Relaxed point defects in Ag2CdSiSe3S (Cm)

Each is one defect in a periodic cell, named by the atoms that it adds and removes. Nearby atoms may have rearranged, and its site needn't be the most stable one. Unless it was free, the lattice is the bulk crystal's, which may come from another functional.

One interstitial Fe atom (Ag12Cd6FeS6Se18Si6, atomic moments summing to 2.1 μB), loosely relaxed in r2SCAN+rVV10:
49
Lattice="3.9692 8.1486 -5.9284 4.0808 8.1486 5.9443 8.05 -8.1486 0.016" pbc="T T T"
S 11.919 0.274 -4.259
S 7.786 4.129 -4.349
Cd 6.22 0.034 -3.056
Si 10.137 0.046 -3.098
Cd 10.024 4.061 -3.06
Si 6.093 4.099 -3.03
Cd 6.068 8.119 -2.878
Se 10.311 -1.791 -1.768
Se 6.017 -2.236 -1.667
Se 2.091 1.831 -1.704
Se 9.903 1.802 -1.653
Se 10.098 9.938 -1.713
Se 6.2 2.272 -1.643
Se 5.734 5.828 -1.594
Se 9.826 6.285 -1.567
Se 6.017 10.499 -1.64
Se 14.46 6.055 -1.453
Ag 12.101 5.849 -0.451
Ag 7.893 -6.472 -0.384
Ag 8.229 -2.096 -0.238
Ag 3.882 -2.141 -0.09
Ag 4.133 2.114 -0.071
Ag 11.902 2.494 -0.149
Ag 8.052 9.995 -0.073
Ag 7.673 6.268 0.02
Ag 11.953 10.242 0.161
Ag 8.099 1.608 0.29
Ag 8.5 14.579 0.354
Ag 11.019 -1.874 0.809
Se 4.628 8.36 1.209
Se 8.402 4.057 1.342
Se 8.244 -4.229 1.366
Se 12.474 8.003 1.382
Se 8.419 12.184 1.41
Se 4.252 -0.022 1.48
S 3.886 4.017 1.527
S 11.914 4.224 1.609
S 8.052 8.153 1.615
S 7.833 -0.341 1.79
Fe 8.968 -2.24 2.677
Cd 10.535 0.126 2.833
Cd 6.153 4.041 2.773
Si 2.174 4.089 2.812
Si 10.161 4.148 2.823
Si 6.273 8.215 2.781
Cd 6.148 12.222 2.8
Si 6.03 -0.091 2.916
Se 6.044 6.358 4.11
Se 9.929 2.302 4.158

One interstitial Fe atom (Ag12Cd6FeS6Se18Si6, charge -2, atomic moments summing to 2.2 μB), loosely relaxed in r2SCAN+rVV10:
49
Lattice="3.9692 8.1486 -5.9284 4.0808 8.1486 5.9443 8.05 -8.1486 0.016" pbc="T T T"
S 11.819 0.022 -4.536
S 7.753 4.175 -4.349
Si 10.013 0.025 -3.41
Cd 10.016 4.066 -3.092
Si 6.068 4.026 -3.02
Cd 2.136 4.066 -3.035
Si 6.055 12.162 -2.956
Cd 6.334 -0.034 -2.711
Cd 5.505 8.167 -2.578
Se 10.072 -1.662 -1.854
Se 1.987 1.724 -1.818
Se 10.035 1.696 -1.848
Se 9.889 6.358 -1.78
Se 14.146 5.967 -1.704
Se 9.97 9.877 -1.715
Se 6.309 2.326 -1.508
Se 5.706 5.705 -1.523
Se 5.689 10.579 -1.384
Se 6.217 -2.297 -1.32
Fe 10.791 0.014 -0.214
Ag 4.074 1.873 -0.196
Ag 11.982 5.969 -0.227
Ag 7.971 -6.092 -0.066
Ag 3.918 -1.958 -0.061
Ag 7.836 6.343 -0.103
Ag 7.885 9.845 -0.121
Ag 12.035 10.5 -0.073
Ag 8.073 14.229 0.036
Ag 8.726 -1.596 0.629
Ag 8.83 1.701 0.79
Ag 3.46 5.928 0.797
Se 5.146 8.097 0.78
Ag 11.586 2.161 0.939
S 6.886 0.097 1.017
Se 12.229 8.19 1.243
Se 8.398 12.046 1.423
Se 8.357 -4.031 1.498
Se 8.43 4.205 1.51
Se 3.632 0.015 1.706
S 3.8 3.726 1.714
S 8.318 8.104 1.73
S 11.926 4.399 1.792
Cd 10.271 -0.062 2.418
Si 5.693 0.008 2.707
Si 6.413 8.11 2.67
Cd 6.139 3.996 2.852
Si 10.171 4.22 3.044
Se 6.054 6.346 4.099
Se 10.079 2.239 4.204

One interstitial Fe atom (Ag12Cd6FeS6Se18Si6, charge -1, atomic moments summing to 2.8 μB), loosely relaxed in r2SCAN+rVV10:
49
Lattice="3.9692 8.1486 -5.9284 4.0808 8.1486 5.9443 8.05 -8.1486 0.016" pbc="T T T"
S 7.768 4.088 -4.372
S 11.924 0.196 -4.316
Si 10.155 0.005 -3.141
Cd 9.982 4.035 -3.093
Si 6.097 4.073 -3.013
Si 9.817 8.028 -3.038
Cd 6.368 0.068 -2.848
Cd 5.89 8.251 -2.664
Se 10.323 -1.852 -1.846
Se 2.09 1.818 -1.78
Se 9.976 1.765 -1.692
Se 10.045 9.894 -1.72
Se 6.008 -2.265 -1.577
Se 5.747 5.807 -1.581
Se 9.804 6.245 -1.577
Se 6.298 2.338 -1.505
Se 14.5 6.155 -1.48
Se 5.879 10.659 -1.498
Ag 12.142 6.021 -0.496
Ag 7.949 -6.369 -0.309
Ag 8.277 -2.182 -0.269
Ag 4.104 2.123 -0.105
Ag 7.96 9.852 -0.135
Ag 3.834 -2.079 0
Ag 12.047 10.264 0.014
Ag 7.696 6.35 0.053
Ag 11.756 2.142 0.221
Ag 8.39 1.616 0.429
Ag 8.523 14.432 0.37
Ag 11.024 -1.837 0.775
Se 5.028 8.144 0.994
Se 8.249 -4.222 1.443
Se 8.363 4.082 1.401
Se 12.458 8.055 1.388
Se 8.447 12.06 1.414
S 11.842 4.26 1.544
S 7.531 -0.388 1.645
Se 3.987 0.038 1.584
S 3.828 4.025 1.559
S 8.304 8.163 1.712
Cd 10.396 0.328 2.24
Fe 8.949 -2.073 2.614
Si 6.439 8.181 2.741
Cd 6.102 12.193 2.679
Cd 6.085 4.018 2.784
Si 2.184 4.243 2.933
Si 10.146 4.172 2.854
Se 10.027 2.26 4.097
Se 6.089 6.356 4.097

One interstitial Fe atom (Ag12Cd6FeS6Se18Si6, charge +1, atomic moments summing to 2.9 μB), loosely relaxed in r2SCAN+rVV10:
49
Lattice="3.9692 8.1486 -5.9284 4.0808 8.1486 5.9443 8.05 -8.1486 0.016" pbc="T T T"
S 7.739 4.133 -4.389
S 11.861 0.201 -4.208
Cd 9.942 3.94 -3.149
Si 10.081 0.019 -3.036
Si 6.076 4.133 -3.042
Cd 6.097 8.266 -2.993
Se 5.952 -2.193 -1.69
Se 2.039 1.827 -1.703
Se 6.071 5.96 -1.668
Se 10.108 6.282 -1.737
Se 9.999 9.985 -1.694
Se 10.067 -1.781 -1.643
Se 9.941 1.805 -1.627
Se 6.102 2.338 -1.629
Se 14.38 6.023 -1.552
Se 6.021 10.551 -1.642
Ag 7.897 -6.534 -0.31
Ag 3.872 -2.115 -0.065
Ag 7.981 -2.017 -0.057
Ag 11.954 2.375 -0.091
Ag 12.179 5.912 -0.095
Ag 4.024 2.244 -0.042
Ag 4.021 6.05 -0.007
Ag 8.057 6.21 0.017
Ag 7.995 10.096 0.026
Ag 11.891 10.273 0.094
Ag 8.043 1.703 0.172
Ag 8.399 14.597 0.276
Se 4.443 8.295 1.315
Se 8.271 -4.244 1.364
Se 4.319 0.046 1.412
Se 8.348 4.031 1.413
Se 12.399 8.1 1.449
Se 8.349 12.274 1.483
S 3.797 4.137 1.551
S 7.944 8.164 1.58
S 11.873 4.129 1.656
S 7.904 -0.198 1.765
Cd 6.072 4.082 2.794
Si 2.104 4.161 2.841
Si 6.191 8.203 2.796
Fe 8.477 -2.293 2.895
Si 6.063 0.023 2.874
Cd 10.405 0.154 2.909
Si 10.12 4.144 2.87
Cd 10.171 8.241 2.899
Cd 6.09 12.264 2.889
Se 6.027 6.365 4.149
Se 9.935 2.343 4.267

One interstitial Fe atom (Ag12Cd6FeS6Se18Si6, charge +3, atomic moments summing to 4.5 μB), relaxed in r2SCAN+rVV10:
49
Lattice="3.9692 8.1486 -5.9284 4.0808 8.1486 5.9443 8.05 -8.1486 0.016" pbc="T T T"
S 7.756 4.138 -4.413
S 11.879 0.12 -4.249
Cd 9.844 3.824 -3.076
Si 6.086 4.12 -3.074
Cd 6.106 8.183 -3.05
Si 10.117 -0.025 -3.048
Se 14.152 5.964 -1.754
Se 5.976 -2.196 -1.673
Se 1.991 1.813 -1.691
Se 6.058 2.316 -1.678
Se 6.097 5.932 -1.678
Se 10.017 6.286 -1.747
Se 10.065 -1.818 -1.643
Se 10.083 1.732 -1.583
Se 9.992 9.986 -1.648
Se 6.073 10.451 -1.638
Ag 7.933 -6.386 -0.14
Ag 3.872 -2.131 -0.097
Ag 7.982 -1.848 -0.053
Ag 3.984 2.235 -0.092
Ag 4.027 5.964 -0.058
Ag 12.063 5.965 -0.052
Ag 8.022 1.794 -0.004
Ag 12.068 2.302 0.014
Ag 7.932 6.177 0.125
Ag 8.017 10.08 0.104
Ag 11.917 10.292 0.075
Ag 8.113 14.544 0.107
Se 4.474 8.184 1.309
Se 4.337 0.043 1.358
Se 8.421 3.992 1.421
Se 12.435 8.127 1.437
Se 8.35 -4.045 1.517
Se 8.361 12.294 1.452
S 3.916 4.085 1.561
S 7.947 8.144 1.626
S 7.903 -0.029 1.748
S 11.93 4.135 1.651
Si 2.256 4.004 2.837
Cd 6.195 4.087 2.842
Si 6.19 8.17 2.838
Fe 8.125 -2.021 2.878
Si 6.004 0.101 2.863
Cd 10.497 0.312 2.882
Si 10.191 4.147 2.881
Cd 10.207 8.209 2.882
Cd 6.144 12.227 2.888
Se 5.981 6.342 4.197
Se 10.003 2.382 4.332
